Relaxed structures from a DFT study of these cases:
- bis(cyclopentadienyl)dimethylhafnium adsorbed on hydroxylated monoclinic ZrO2(-111), with 4.5 bridging OH per nm²
- the reaction O-H* + HfCp2Me2 → O-Hf(C5H5)2Me* + CH4 (HfCp2Me2 = bis(cyclopentadienyl)dimethylhafnium) on hydroxylated monoclinic ZrO2(-111), with 4.5 bridging OH per nm²
- the reaction HfCp2Me2 → Hf(C5H5)2Me* + Me* (HfCp2Me2 = bis(cyclopentadienyl)dimethylhafnium) on hydroxylated monoclinic ZrO2(-111), with 4.5 bridging OH per nm²
- the reaction O-H* + HfCp2Me2 → O-Hf(C5H5)Me2* + CpH (HfCp2Me2 = bis(cyclopentadienyl)dimethylhafnium) on hydroxylated monoclinic ZrO2(-111), with 4.5 bridging OH per nm²

They can include metastable forms and reference structures, such as a clean host or a free molecule. Learned potentials proposed many of the starting structures, and made any amorphous part.

A slab (H12O78Zr36), relaxed in r2SCAN+rVV10 with the first 45 atoms held:
126
Lattice="11.9703 0 0 -4.9808 11.1149 0 0 0 32.5" pbc="T T F"
H 0.136 2.003 6.001
H 6.455 5.707 6.001
H 0.808 9.414 6
H 7.439 2.71 6.131
H 1.79 6.416 6.131
H -3.862 10.115 6.135
O -0.314 2.757 6.399
O 6.005 6.461 6.4
O 0.357 10.167 6.4
O 7.946 3.331 6.665
O 2.297 7.037 6.664
O -3.355 10.739 6.665
O 10.665 0.424 7.316
O 5.014 4.129 7.315
O -0.636 7.834 7.316
O 4.15 0.677 7.63
O 8.146 0.699 7.563
Zr 9.684 2.355 7.648
O -1.501 4.382 7.631
O 2.496 4.404 7.561
Zr 4.033 6.059 7.648
O -3.154 8.109 7.562
O 4.819 8.087 7.63
Zr -1.617 9.764 7.648
Zr 3.741 2.632 8.046
Zr -1.91 6.337 8.046
Zr 4.411 10.042 8.046
Zr 6.226 0.108 8.101
Zr 0.575 3.813 8.1
Zr 6.894 7.518 8.101
O 1.75 2.014 8.175
O 8.07 5.719 8.178
O 2.42 9.424 8.178
Zr 0.501 0.4 8.405
Zr 6.821 4.106 8.405
Zr 1.17 7.811 8.405
O 5.89 2.14 8.743
O 0.24 5.845 8.743
O 6.559 9.55 8.743
O -0.659 2.231 9.026
O 5.661 5.936 9.027
O 0.01 9.641 9.027
O 8.57 3.07 9.241
O 2.919 6.775 9.241
O -2.731 10.48 9.24
O 3.787 2.994 10
O -1.845 6.719 9.99
O 4.455 10.419 9.982
O 6.678 0.199 10.308
O 1.04 3.89 10.336
O 7.345 7.588 10.302
O 0.247 0.324 10.538
O 6.561 4.018 10.547
O 0.915 7.717 10.541
Zr 5.554 2.029 10.849
Zr 6.227 9.439 10.842
Zr -0.089 5.734 10.859
O -1.398 4.179 11.036
O 4.243 0.461 11.053
O 4.919 7.874 11.058
Zr 0.403 9.736 11.123
Zr -0.279 2.334 11.176
Zr 6.042 6.034 11.168
Zr 8.617 3.566 11.263
Zr 2.973 7.246 11.261
Zr -2.692 10.946 11.284
O 9.732 1.749 11.395
O 4.076 5.417 11.398
O -1.542 9.14 11.434
Zr 8.428 0.177 11.578
Zr 2.772 3.848 11.616
Zr -2.878 7.576 11.571
O 1.778 1.839 11.935
O 8.11 5.59 11.889
O 2.463 9.277 11.87
O 7.301 2.001 12.117
O 1.649 5.691 12.138
O -4.008 9.394 12.055
O 5.238 10.402 12.405
O 4.549 2.894 12.464
O -1.076 6.637 12.454
O 0.49 10.248 13.135
O -0.233 2.786 13.204
O 6.065 6.415 13.186
O 8.973 3.668 13.404
O 3.306 7.358 13.405
O -2.394 10.999 13.494
O 8.094 0.034 13.68
O 2.423 3.716 13.727
O -3.159 7.478 13.668
Zr 7.812 5.49 14.047
Zr 2.233 9.182 14.023
Zr 1.496 1.751 14.083
Zr 7.796 2.092 14.343
Zr 4.585 3.236 14.41
O 6.593 3.874 14.383
Zr 2.098 5.776 14.35
Zr -1.076 7.012 14.399
O 0.925 7.613 14.372
O 6.341 8.82 14.443
Zr -3.634 9.394 14.427
Zr 5.238 10.649 14.365
O 0.281 0.13 14.594
Zr -0.562 10.974 14.643
O 5.847 1.466 14.765
O 9.83 1.519 14.775
Zr -1.354 3.58 14.783
O 0.144 5.215 14.781
O 4.171 5.191 14.774
Zr 4.965 7.231 14.777
O -1.488 9.061 15.036
O 3.321 1.674 15.141
O -2.334 5.513 15.114
O 3.97 9.178 15.152
O 6.748 6.417 15.735
O 1.051 10.002 15.736
O 0.345 2.628 15.779
O 8.728 3.162 16.044
O 3.042 6.82 16.041
H 7.267 7.155 16.133
H 0.679 9.231 16.179
H 0.092 1.883 16.337
O -3.844 8.793 16.372
H 8.287 3.915 16.454
H 2.649 7.59 16.463
H -3.022 8.745 16.869

A slab (C7H22HfO78Zr36), relaxed in r2SCAN+rVV10 with the first 45 atoms held:
144
Lattice="11.9703 0 0 -4.9808 11.1149 0 0 0 32.5" pbc="T T F"
H 0.136 2.003 6.001
H 6.455 5.707 6.001
H 0.808 9.414 6
H 7.439 2.71 6.131
H 1.79 6.416 6.131
H -3.862 10.115 6.135
O -0.314 2.757 6.399
O 6.005 6.461 6.4
O 0.357 10.167 6.4
O 7.946 3.331 6.665
O 2.297 7.037 6.664
O -3.355 10.739 6.665
O 10.665 0.424 7.316
O 5.014 4.129 7.315
O -0.636 7.834 7.316
O 4.15 0.677 7.63
O 8.146 0.699 7.563
Zr 9.684 2.355 7.648
O -1.501 4.382 7.631
O 2.496 4.404 7.561
Zr 4.033 6.059 7.648
O -3.154 8.109 7.562
O 4.819 8.087 7.63
Zr -1.617 9.764 7.648
Zr 3.741 2.632 8.046
Zr -1.91 6.337 8.046
Zr 4.411 10.042 8.046
Zr 6.226 0.108 8.101
Zr 0.575 3.813 8.1
Zr 6.894 7.518 8.101
O 1.75 2.014 8.175
O 8.07 5.719 8.178
O 2.42 9.424 8.178
Zr 0.501 0.4 8.405
Zr 6.821 4.106 8.405
Zr 1.17 7.811 8.405
O 5.89 2.14 8.743
O 0.24 5.845 8.743
O 6.559 9.55 8.743
O -0.659 2.231 9.026
O 5.661 5.936 9.027
O 0.01 9.641 9.027
O 8.57 3.07 9.241
O 2.919 6.775 9.241
O -2.731 10.48 9.24
O 3.793 3.006 9.987
O -1.856 6.713 9.989
O 4.467 10.433 9.978
O 6.678 0.196 10.315
O 1.035 3.891 10.321
O 7.353 7.598 10.315
O 0.242 0.319 10.547
O 6.569 4.029 10.545
O 0.908 7.725 10.545
Zr 5.562 2.034 10.838
Zr -0.09 5.735 10.845
Zr 6.233 9.438 10.837
O 4.252 0.464 11.037
O -1.402 4.164 11.014
O 4.913 7.873 11.004
Zr -0.277 2.334 11.181
Zr 6.036 6.048 11.17
Zr 0.378 9.751 11.183
Zr 8.623 3.562 11.262
Zr 2.966 7.263 11.256
Zr -2.683 10.964 11.275
O 9.745 1.728 11.43
O 4.09 5.433 11.417
O -1.559 9.131 11.414
Zr 8.418 0.164 11.565
Zr 2.77 3.862 11.584
Zr -2.872 7.572 11.589
O 1.785 1.861 11.913
O 8.102 5.587 11.903
O 2.428 9.292 11.879
O 7.299 2.002 12.105
O 1.655 5.7 12.106
O -4.002 9.403 12.089
O 4.557 2.91 12.425
O -1.107 6.585 12.435
O 5.171 10.271 12.411
O -0.21 2.853 13.204
O 6.103 6.55 13.198
O 0.388 10.179 13.249
O 8.996 3.649 13.4
O 3.343 7.366 13.389
O -2.265 11.015 13.417
O 8.085 0.055 13.67
O 2.453 3.758 13.68
O -3.139 7.508 13.706
Zr 7.843 5.508 14.033
Zr 2.182 9.184 14.015
O 0.221 0.184 14.124
Zr 1.53 1.762 14.066
Zr 7.777 2.091 14.321
O 6.607 3.903 14.281
Zr 2.127 5.778 14.319
O 0.939 7.56 14.263
Zr -3.601 9.534 14.34
Zr 5.228 10.669 14.339
Zr 4.607 3.302 14.354
Zr -1.02 6.883 14.398
O 5.831 1.512 14.832
O 9.827 1.505 14.807
Zr -1.346 3.52 14.783
O 0.184 5.164 14.814
O 4.198 5.244 14.781
Zr 4.959 7.264 14.786
O 6.461 8.926 14.787
Zr -0.643 11.066 14.855
O 3.352 1.814 15.074
O -2.331 5.438 15.123
O 3.971 9.177 15.121
O -1.454 8.72 15.259
O 1.129 9.993 15.713
O 0.378 2.55 15.756
O 6.728 6.329 15.761
O -2.745 10.614 15.893
O 8.641 3.113 16.046
O 2.998 6.84 16.027
H 7.217 6.949 16.317
H 0.27 1.874 16.433
H 8.176 3.865 16.431
H 2.544 7.595 16.419
H 1.58 10.466 16.417
H 0.092 6.609 16.806
H 4.294 1.007 17.094
H 7.155 9.436 17.13
Hf -1.881 9.247 17.176
C -0.399 7.164 17.596
C 4.23 0.076 17.674
H -2.355 6.125 17.802
C 7.906 9.026 17.809
H 1.128 8.691 18.128
C -1.667 6.88 18.153
H 7.527 8.081 18.212
H 0.175 11.099 18.245
C 0.17 8.233 18.318
H 3.434 0.343 18.397
H -4.049 9.714 18.675
C -1.859 7.75 19.251
C -0.731 8.587 19.351
H -2.731 7.783 19.885
H -0.58 9.369 20.081

A slab (C7H22HfO78Zr36), relaxed in r2SCAN+rVV10 with the first 45 atoms held:
144
Lattice="11.9703 0 0 -4.9808 11.1149 0 0 0 32.5" pbc="T T F"
H 0.136 2.003 6.001
H 6.455 5.707 6.001
H 0.808 9.414 6
H 7.439 2.71 6.131
H 1.79 6.416 6.131
H -3.862 10.115 6.135
O -0.314 2.757 6.399
O 6.005 6.461 6.4
O 0.357 10.167 6.4
O 7.946 3.331 6.665
O 2.297 7.037 6.664
O -3.355 10.739 6.665
O 10.665 0.424 7.316
O 5.014 4.129 7.315
O -0.636 7.834 7.316
O 4.15 0.677 7.63
O 8.146 0.699 7.563
Zr 9.684 2.355 7.648
O -1.501 4.382 7.631
O 2.496 4.404 7.561
Zr 4.033 6.059 7.648
O -3.154 8.109 7.562
O 4.819 8.087 7.63
Zr -1.617 9.764 7.648
Zr 3.741 2.632 8.046
Zr -1.91 6.337 8.046
Zr 4.411 10.042 8.046
Zr 6.226 0.108 8.101
Zr 0.575 3.813 8.1
Zr 6.894 7.518 8.101
O 1.75 2.014 8.175
O 8.07 5.719 8.178
O 2.42 9.424 8.178
Zr 0.501 0.4 8.405
Zr 6.821 4.106 8.405
Zr 1.17 7.811 8.405
O 5.89 2.14 8.743
O 0.24 5.845 8.743
O 6.559 9.55 8.743
O -0.659 2.231 9.026
O 5.661 5.936 9.027
O 0.01 9.641 9.027
O 8.57 3.07 9.241
O 2.919 6.775 9.241
O -2.731 10.48 9.24
O 3.8 3.011 9.983
O -1.861 6.731 9.986
O 4.464 10.406 9.991
O 6.677 0.188 10.316
O 1.027 3.894 10.317
O 7.364 7.603 10.33
O 0.243 0.305 10.549
O 0.909 7.732 10.543
O 6.575 4.032 10.553
Zr 5.566 2.034 10.839
Zr 6.234 9.429 10.838
Zr -0.109 5.751 10.872
O 4.251 0.468 11.04
O -1.412 4.161 11.015
O 4.917 7.879 11.021
Zr -0.286 2.338 11.152
Zr 6.051 6.058 11.176
Zr 0.384 9.745 11.179
Zr 8.619 3.552 11.267
Zr 2.967 7.259 11.254
Zr -2.677 10.973 11.266
O 9.729 1.72 11.394
O 4.103 5.435 11.415
O -1.564 9.152 11.426
Zr 8.422 0.156 11.578
Zr 2.771 3.871 11.562
Zr -2.811 7.542 11.633
O 1.769 1.878 11.877
O 8.112 5.594 11.934
O 2.43 9.287 11.886
O 7.285 1.978 12.104
O 1.668 5.7 12.088
O -4.005 9.388 12.131
O 4.544 2.896 12.428
O -1.114 6.58 12.433
O 5.23 10.321 12.444
O -0.254 2.768 13.188
O 6.111 6.556 13.206
O 0.372 10.168 13.254
O 8.964 3.59 13.387
O 3.351 7.362 13.389
O -2.368 11.082 13.415
O 8.069 0.031 13.68
O 2.438 3.758 13.659
O -3.037 7.537 13.823
Zr 1.492 1.797 14.019
Zr 7.826 5.474 14.048
Zr 2.169 9.147 14.02
O 0.919 7.535 14.181
Zr 7.754 2.068 14.324
O 6.581 3.897 14.256
Zr 2.104 5.773 14.303
Zr -3.651 9.512 14.262
Zr 4.579 3.298 14.356
Zr 5.211 10.643 14.389
O 0.256 0.177 14.491
Zr -1.003 6.79 14.582
O 0.175 5.088 14.748
O 9.808 1.475 14.823
Zr -1.384 3.468 14.789
O 4.181 5.234 14.779
Zr 4.948 7.247 14.792
O 6.429 8.88 14.773
Zr -0.621 11.098 14.834
O 5.818 1.546 14.854
O 3.282 1.8 15.071
O -2.374 5.315 15.105
O 3.95 9.165 15.142
O -2.064 9.753 15.552
O 1.054 9.901 15.708
O 0.356 2.585 15.77
O 6.707 6.293 15.767
O 2.944 6.826 16.013
O 8.596 3.059 16.053
H 0.174 1.831 16.341
H 8.151 3.818 16.448
H 7.215 6.865 16.355
O -0.977 7.538 16.369
H 2.459 7.551 16.423
H 1.424 10.255 16.521
H 4.191 1.192 16.893
H 7.705 9.011 16.989
C 4.246 0.266 17.471
Hf -1.391 9.078 17.474
C -3.623 8.902 17.873
H 3.363 0.383 18.127
H 5.12 0.393 18.115
H 0.897 7.037 18.332
H 8.08 7.951 18.35
H -3.956 9.682 18.571
C 0.246 7.697 18.885
H 1.401 9.596 18.981
H -1.544 6.427 19.208
C 0.492 9.051 19.191
C -1.046 7.374 19.345
C -0.64 9.557 19.881
C -1.586 8.521 19.973
H -0.757 10.561 20.258
H -2.559 8.592 20.433

A slab (C11H24HfO78Zr36), relaxed in r2SCAN+rVV10 with the first 45 atoms held:
150
Lattice="11.9703 0 0 -4.9808 11.1149 0 0 0 32.5" pbc="T T F"
H 0.136 2.003 6.001
H 6.455 5.707 6.001
H 0.808 9.414 6
H 7.439 2.711 6.131
H 1.79 6.416 6.131
H -3.862 10.115 6.135
O -0.314 2.757 6.399
O 6.005 6.461 6.4
O 0.357 10.167 6.4
O 7.946 3.331 6.665
O 2.297 7.037 6.664
O -3.355 10.739 6.665
O 10.665 0.424 7.316
O 5.014 4.129 7.315
O -0.636 7.834 7.316
O 4.149 0.677 7.63
O 8.146 0.699 7.563
Zr 9.684 2.355 7.648
O -1.501 4.382 7.631
O 2.496 4.404 7.561
Zr 4.033 6.059 7.648
O -3.155 8.109 7.562
O 4.819 8.087 7.63
Zr -1.617 9.764 7.648
Zr 3.741 2.632 8.046
Zr -1.91 6.337 8.046
Zr 4.411 10.042 8.046
Zr 6.226 0.108 8.101
Zr 0.575 3.813 8.1
Zr 6.894 7.518 8.101
O 1.751 2.014 8.175
O 8.07 5.719 8.178
O 2.42 9.424 8.178
Zr 0.501 0.4 8.405
Zr 6.821 4.106 8.405
Zr 1.17 7.811 8.405
O 5.89 2.14 8.743
O 0.24 5.845 8.743
O 6.559 9.55 8.743
O -0.659 2.231 9.026
O 5.661 5.936 9.027
O 0.01 9.641 9.027
O 8.57 3.07 9.241
O 2.919 6.775 9.241
O -2.731 10.48 9.241
O 3.788 2.991 9.999
O -1.846 6.723 9.988
O 4.457 10.422 9.979
O 6.675 0.201 10.309
O 1.039 3.889 10.334
O 7.348 7.589 10.304
O 0.248 0.324 10.54
O 6.561 4.017 10.545
O 0.913 7.721 10.542
Zr 5.554 2.029 10.848
Zr 6.23 9.439 10.841
Zr -0.09 5.737 10.856
O -1.398 4.175 11.027
O 4.921 7.875 11.046
O 4.243 0.459 11.054
Zr 0.399 9.743 11.145
Zr -0.28 2.335 11.175
Zr 6.04 6.035 11.167
Zr 8.619 3.565 11.258
Zr 2.972 7.252 11.255
Zr -2.689 10.944 11.288
O 9.733 1.748 11.395
O 4.077 5.42 11.396
O -1.541 9.136 11.442
Zr 8.427 0.177 11.572
Zr 2.774 3.852 11.608
Zr -2.878 7.573 11.574
O 1.779 1.84 11.929
O 8.109 5.587 11.883
O 2.46 9.283 11.864
O 7.299 2.003 12.117
O 1.651 5.695 12.123
O -4.003 9.394 12.059
O 5.231 10.394 12.398
O 4.555 2.897 12.46
O -1.097 6.608 12.453
O -0.239 2.786 13.211
O 6.065 6.411 13.186
O 0.49 10.271 13.168
O 8.98 3.669 13.398
O 3.346 7.364 13.391
O -2.379 11.01 13.511
O 8.102 0.042 13.675
O 2.427 3.736 13.711
O -3.179 7.463 13.675
Zr 7.826 5.486 14.029
Zr 2.236 9.177 14.013
Zr 1.5 1.746 14.065
O 0.927 7.609 14.233
Zr 7.795 2.093 14.33
Zr 2.097 5.786 14.328
Zr 4.594 3.253 14.403
O 6.596 3.878 14.361
Zr -1.061 7.021 14.393
O 6.332 8.816 14.44
Zr -3.619 9.394 14.419
Zr 5.244 10.655 14.354
O 0.277 0.133 14.529
Zr -0.563 10.961 14.716
O 9.833 1.529 14.777
Zr -1.357 3.563 14.796
O 4.169 5.198 14.815
Zr 4.962 7.242 14.765
O 5.863 1.478 14.853
O 0.176 5.236 14.867
O -1.452 9.029 14.914
O 3.324 1.714 15.107
O -2.322 5.491 15.102
O 3.97 9.198 15.168
O 6.759 6.414 15.746
O 1.136 9.952 15.733
O 0.384 2.629 15.78
O 8.704 3.154 16.044
O 2.974 6.852 16.019
H 7.274 7.162 16.106
H 0.887 3.27 16.293
H 1.641 10.549 16.294
H 8.249 3.903 16.444
H 2.527 7.613 16.407
O -3.759 8.928 16.365
H 2.961 0.389 16.939
H -0.102 0.589 17.024
H -0.859 10.115 17.115
H -2.813 6.322 17.282
H -0.569 7.774 17.526
C -1.599 10.75 17.616
H 5.549 9.502 17.844
C -0.015 0.094 17.981
C -2.529 6.909 18.143
Hf -3.285 9.341 18.189
C -1.351 7.667 18.266
H 3.904 0.187 18.403
C 6.279 10.059 18.416
C 0.865 0.483 19.017
H 1.538 1.326 18.987
C 8.668 7.111 19.311
H 7.711 6.657 19.521
C -1.372 8.316 19.529
C 6.73 9.735 19.717
H -0.608 8.976 19.912
C -4.266 10.694 20.091
C -2.564 7.955 20.182
H 6.387 8.909 20.32
H -3.728 10.723 21.026
H -2.878 8.283 21.161

A slab (C12H28HfO78Zr36), relaxed in r2SCAN+rVV10 with the first 45 atoms held:
155
Lattice="11.9703 0 0 -4.9808 11.1149 0 0 0 32.5" pbc="T T F"
H 0.136 2.003 6.001
H 6.455 5.707 6.001
H 0.808 9.414 6
H 7.439 2.71 6.131
H 1.79 6.416 6.131
H -3.862 10.115 6.135
O -0.314 2.757 6.399
O 6.005 6.461 6.4
O 0.357 10.167 6.4
O 7.946 3.331 6.665
O 2.297 7.037 6.664
O -3.355 10.739 6.665
O 10.665 0.424 7.316
O 5.014 4.129 7.315
O -0.636 7.834 7.316
O 4.15 0.677 7.63
O 8.146 0.699 7.563
Zr 9.684 2.355 7.648
O -1.501 4.382 7.631
O 2.496 4.404 7.561
Zr 4.033 6.059 7.648
O -3.154 8.109 7.562
O 4.819 8.087 7.63
Zr -1.617 9.764 7.648
Zr 3.741 2.632 8.046
Zr -1.91 6.337 8.046
Zr 4.411 10.042 8.046
Zr 6.226 0.108 8.101
Zr 0.575 3.813 8.1
Zr 6.894 7.518 8.101
O 1.75 2.014 8.175
O 8.07 5.719 8.178
O 2.42 9.424 8.178
Zr 0.501 0.4 8.405
Zr 6.821 4.106 8.405
Zr 1.17 7.811 8.405
O 5.89 2.14 8.743
O 0.24 5.845 8.743
O 6.559 9.55 8.743
O -0.659 2.231 9.026
O 5.661 5.936 9.027
O 0.01 9.641 9.027
O 8.57 3.07 9.241
O 2.919 6.775 9.241
O -2.731 10.48 9.241
O 3.797 3.011 9.994
O -1.853 6.739 9.987
O 4.466 10.415 9.991
O 6.685 0.199 10.309
O 1.035 3.893 10.335
O 7.359 7.608 10.324
O 0.249 0.311 10.548
O 6.565 4.022 10.548
O 0.915 7.728 10.541
Zr 5.561 2.033 10.846
Zr -0.124 5.759 10.904
Zr 6.233 9.435 10.851
O 4.242 0.47 11.017
O -1.411 4.163 11.008
O 4.914 7.88 11.031
Zr 0.404 9.739 11.121
Zr -0.279 2.342 11.16
Zr 6.052 6.054 11.16
Zr 8.62 3.559 11.256
Zr 2.97 7.25 11.251
Zr -2.679 10.962 11.265
O 9.733 1.734 11.398
O 4.09 5.426 11.407
O -1.543 9.158 11.448
Zr 8.438 0.163 11.589
Zr 2.77 3.863 11.591
Zr -2.808 7.542 11.629
O 1.778 1.864 11.899
O 8.104 5.594 11.895
O 2.455 9.282 11.872
O 7.297 1.991 12.115
O 1.656 5.699 12.119
O -4 9.39 12.129
O 5.231 10.351 12.449
O 4.542 2.875 12.464
O -1.122 6.583 12.471
O 0.479 10.286 13.134
O -0.23 2.8 13.191
O 6.08 6.499 13.177
O 8.968 3.66 13.383
O 3.316 7.363 13.389
O -2.379 11.07 13.44
O 8.083 0.04 13.701
O 2.435 3.741 13.71
O -3.148 7.491 13.774
Zr 1.494 1.784 14.035
Zr 7.835 5.487 14.022
Zr 2.204 9.168 14.01
O 0.876 7.631 14.24
Zr 7.789 2.101 14.314
O 6.583 3.896 14.32
Zr 2.054 5.792 14.316
Zr -3.638 9.464 14.296
Zr 4.586 3.272 14.399
Zr 5.222 10.669 14.416
O 0.282 0.163 14.487
O 6.38 8.856 14.628
Zr -0.566 11.014 14.638
O 9.832 1.544 14.732
Zr -1.081 7.055 14.691
Zr 4.94 7.234 14.746
Zr -1.361 3.573 14.77
O 0.169 5.189 14.815
O 4.171 5.219 14.803
O 5.85 1.513 14.854
O 3.311 1.709 15.136
O -2.358 5.433 15.095
O -1.594 9.221 15.05
O 3.943 9.161 15.136
O 6.731 6.366 15.738
O 1.073 10.018 15.726
O 0.377 2.625 15.782
O 8.68 3.121 16.042
O 2.923 6.828 16.019
H 7.254 7.11 16.076
H 0.874 3.323 16.224
H 1.607 10.658 16.209
H 8.236 3.883 16.43
H 2.426 7.548 16.425
H -2.668 8.925 16.545
O -3.645 9.001 16.576
H 11.238 0.378 16.727
H 2.333 0.828 16.949
C -0.79 7.159 16.993
H 5.197 10.03 16.966
H -0.15 8.008 17.265
H -0.331 6.248 17.394
C 5.839 10.779 17.448
H -1.745 7.279 17.53
H 5.163 7.581 17.779
C 2.144 0.494 17.959
H 10.171 0.247 18.108
H 7.605 6.497 18.068
H -1.271 10.051 18.31
Hf 7.566 9.679 18.357
H 0.386 1.723 18.515
C 5.869 7.788 18.57
C 7.14 7.207 18.735
C -2.107 10.632 18.679
C 1.117 0.98 18.793
C 5.643 8.671 19.657
H 4.756 9.266 19.812
C 7.721 7.746 19.906
C 1.202 0.302 20.031
C -2.686 10.517 19.962
H -3.276 7.492 20.299
C 6.777 8.631 20.492
H -2.356 9.855 20.747
H 0.554 0.452 20.881
H 6.913 9.185 21.407

A slab (C12H28HfO78Zr36), relaxed in r2SCAN+rVV10 with the first 45 atoms held:
155
Lattice="11.9703 0 0 -4.9808 11.1149 0 0 0 32.5" pbc="T T F"
H 0.136 2.003 6.001
H 6.455 5.707 6.001
H 0.808 9.414 6
H 7.439 2.71 6.131
H 1.79 6.416 6.131
H -3.862 10.115 6.135
O -0.314 2.757 6.399
O 6.005 6.461 6.4
O 0.357 10.167 6.4
O 7.946 3.331 6.665
O 2.297 7.037 6.664
O -3.355 10.739 6.665
O 10.665 0.424 7.316
O 5.014 4.129 7.315
O -0.636 7.834 7.316
O 4.15 0.677 7.63
O 8.146 0.699 7.563
Zr 9.684 2.355 7.648
O -1.501 4.382 7.631
O 2.496 4.404 7.561
Zr 4.033 6.059 7.648
O -3.154 8.109 7.562
O 4.819 8.087 7.63
Zr -1.617 9.764 7.648
Zr 3.741 2.632 8.046
Zr -1.91 6.337 8.046
Zr 4.411 10.042 8.046
Zr 6.226 0.108 8.101
Zr 0.575 3.813 8.1
Zr 6.894 7.518 8.101
O 1.75 2.014 8.175
O 8.07 5.719 8.178
O 2.42 9.424 8.178
Zr 0.501 0.4 8.405
Zr 6.821 4.106 8.405
Zr 1.17 7.811 8.405
O 5.89 2.14 8.743
O 0.24 5.845 8.743
O 6.559 9.55 8.743
O -0.659 2.231 9.026
O 5.661 5.936 9.027
O 0.01 9.641 9.027
O 8.57 3.07 9.241
O 2.919 6.775 9.241
O -2.731 10.48 9.24
O 3.79 2.999 9.985
O -1.853 6.721 9.998
O 4.476 10.439 9.973
O 6.67 0.197 10.31
O 1.034 3.892 10.325
O 7.36 7.6 10.312
O 0.248 0.313 10.548
O 6.567 4.03 10.544
O 0.906 7.723 10.545
Zr 5.558 2.031 10.836
Zr 6.237 9.436 10.841
Zr -0.098 5.744 10.859
O -1.4 4.174 11.011
O 4.914 7.874 10.992
O 4.247 0.458 11.069
Zr -0.277 2.332 11.177
Zr 6.038 6.049 11.162
Zr 2.97 7.262 11.244
Zr 0.39 9.748 11.181
Zr 8.624 3.57 11.254
Zr -2.682 10.942 11.292
O 9.749 1.735 11.42
O 4.087 5.43 11.406
O -1.557 9.131 11.424
Zr 8.427 0.166 11.552
Zr 2.768 3.865 11.58
Zr -2.871 7.572 11.601
O 2.457 9.294 11.84
O 1.789 1.838 11.917
O 8.11 5.599 11.897
O 7.308 2.002 12.079
O 1.648 5.705 12.111
O -4.006 9.391 12.104
O 4.531 2.9 12.412
O 5.185 10.282 12.413
O -1.095 6.609 12.481
O -0.224 2.854 13.195
O 6.114 6.565 13.169
O 0.427 10.143 13.233
O 9.001 3.664 13.379
O 3.332 7.366 13.372
O -2.297 10.977 13.531
O 8.1 0.057 13.649
O 2.416 3.75 13.67
O -3.118 7.531 13.738
Zr 1.521 1.762 14.047
Zr 7.819 5.487 14.024
Zr 2.223 9.177 13.982
O 0.224 0.175 14.162
O 6.587 3.882 14.179
Zr 7.79 2.098 14.279
Zr 4.585 3.285 14.338
Zr 2.103 5.787 14.305
O 0.927 7.586 14.275
Zr 5.234 10.68 14.348
Zr -1.046 6.986 14.444
Zr -3.615 9.493 14.391
O 5.848 1.514 14.742
O 4.158 5.224 14.712
O 9.826 1.53 14.781
Zr -1.348 3.553 14.773
Zr 4.956 7.252 14.766
O 6.444 8.892 14.765
O 0.161 5.232 14.871
Zr -0.547 11.052 14.869
O 3.326 1.786 15.073
O -2.331 5.463 15.09
O 3.985 9.179 15.114
O -1.509 8.959 15.342
O 0.371 2.561 15.732
O 6.585 6.166 15.695
O 1.247 9.991 15.675
O 8.616 3.15 16.008
O 3.043 6.835 16.008
O -3.254 10.416 16.269
H 8.15 3.883 16.426
H 7.09 6.647 16.38
H 2.646 7.596 16.445
H 1.727 10.421 16.384
H 0.851 2.948 16.469
H 8.754 6.926 16.561
H 0.613 7.491 16.65
H -3.876 10.977 16.783
H 5.285 0.886 16.948
H 7.527 8.224 16.877
C 8.428 7.72 17.235
C 4.363 0.368 17.253
H 3.615 1.145 17.382
Hf -1.906 9.276 17.476
C 0.105 7.706 17.578
H -1.412 6.087 17.738
H 11.269 1.049 17.956
H 4.629 0.008 18.249
C -0.948 6.969 18.155
H 8.192 7.249 18.192
H 1.182 9.518 18.292
C 0.07 0.445 18.417
C 0.403 8.788 18.435
H 1.795 1.839 18.512
C 1.377 0.86 18.702
H 6.04 9.603 18.725
C 6.927 10.214 18.829
C -2.9 10.883 19.278
C -1.31 7.601 19.363
C -3.825 9.799 19.379
C -0.471 8.72 19.542
H -1.988 10.986 19.849
H -3.663 8.875 19.912
H -2.091 7.279 20.033
H -0.481 9.39 20.387
